Relaxed structures: amorphous Hf55Sc45 oxide

A learned potential made each cell by melting and quenching, and DFT then relaxed it at 0 K.

A cell of the glass, with its volume free (Hf20O64Sc16), relaxed in r2SCAN+rVV10:
100
Lattice="10.6253 0 0 0 10.6253 0 0 0 10.6253" pbc="T T T"
Sc 3.252 8.309 0.087
O 6.736 4.015 0.153
Sc 2.714 4.942 0.365
Sc 0.465 0.173 0.455
Sc 8.319 2.6 0.542
O 4.635 1.15 0.589
Hf 10.134 5.328 0.571
Hf 6.286 10.523 0.596
O 2.046 1.41 0.683
Hf 8.985 8.277 0.819
Sc 6.687 5.937 1.048
O 1.04 4.208 1.146
O 2.789 6.736 1.227
O 2.184 9.518 1.256
O 9.886 1.613 1.366
Sc 5.406 3.162 1.548
O 10.519 7.071 1.524
O 6.871 1.645 1.733
O 9.016 4.226 1.861
O 7.646 9.513 1.856
O 10.182 9.664 1.882
O 5.32 7.278 1.962
Sc 3.216 0.512 2.197
O 3.705 4.492 2.227
O 7.851 6.981 2.465
O 6.407 4.684 2.619
O 5.282 10.118 2.56
Sc 0.223 2.964 2.698
Sc 0.949 8.495 2.762
Hf 3.831 6.423 3.006
O 2.1 2.015 3.224
O 4.633 2.167 3.25
Hf 6.501 8.377 3.24
Sc 9.06 0.016 3.297
Hf 8.141 5.153 3.629
O 2.221 10.017 3.781
O 2.292 7.402 3.873
Hf 6.122 1.026 4.025
Hf 3.28 3.536 4.044
O 10.396 1.294 4.054
O 7.958 1.68 4.118
O 1.435 4.351 4.068
O 9.589 3.81 4.305
O 10.035 9.088 4.343
O 7.271 9.932 4.448
O 9.644 6.414 4.494
O 4.839 7.738 4.483
O 4.27 5.23 4.696
Sc 1.506 1.069 4.955
O 7.246 7.568 5.156
Hf 3.111 8.81 5.156
O 7.144 4.902 5.307
O 4.708 10.31 5.265
Hf 0.119 5.062 5.464
Sc 9.272 2.215 5.556
Hf 9.227 8.049 5.828
O 3.186 2.526 5.874
Hf 5.729 6.122 5.923
O 5.99 1.763 5.972
Sc 6.287 9.308 6.186
O 2.461 10.495 6.278
O 0.496 1.926 6.459
O 2.015 8.049 6.634
O 1.745 5.247 6.652
Hf 4.156 0.923 6.863
O 9.699 3.969 6.955
O 10.026 6.548 7.002
O 5.185 7.886 7.136
O 10.252 9.344 7.194
O 8.606 1.151 7.283
O 4.789 4.989 7.289
O 7.836 8.779 7.414
Sc 3.035 4.052 7.454
O 5.805 10.545 7.784
Hf 6.809 1.767 7.889
Sc 1.477 9.836 7.914
O 7.08 6.191 7.987
Hf 1.44 6.713 8.107
O 7.293 3.683 8.217
Sc 0.068 2.545 8.312
O 4.772 2.481 8.291
Hf 8.86 5.221 8.324
O 3.12 0.363 8.599
Hf 8.974 10.088 8.597
O 1.936 3.04 8.83
Hf 6.233 7.957 8.886
O 2.825 5.627 9.036
O 0.116 0.681 9.061
Hf 5.667 4.569 9.054
O 1.985 8.355 9.206
O 0.033 5.894 9.315
O 9.459 3.718 9.739
O 7.516 1.053 9.788
Hf 3.302 1.874 9.856
O 5.498 6.387 10.003
O 7.574 9.085 9.972
O 10.082 9.167 10.033
O 5.058 9.103 10.238
O 4.228 3.713 10.428
O 8.376 6.428 10.496
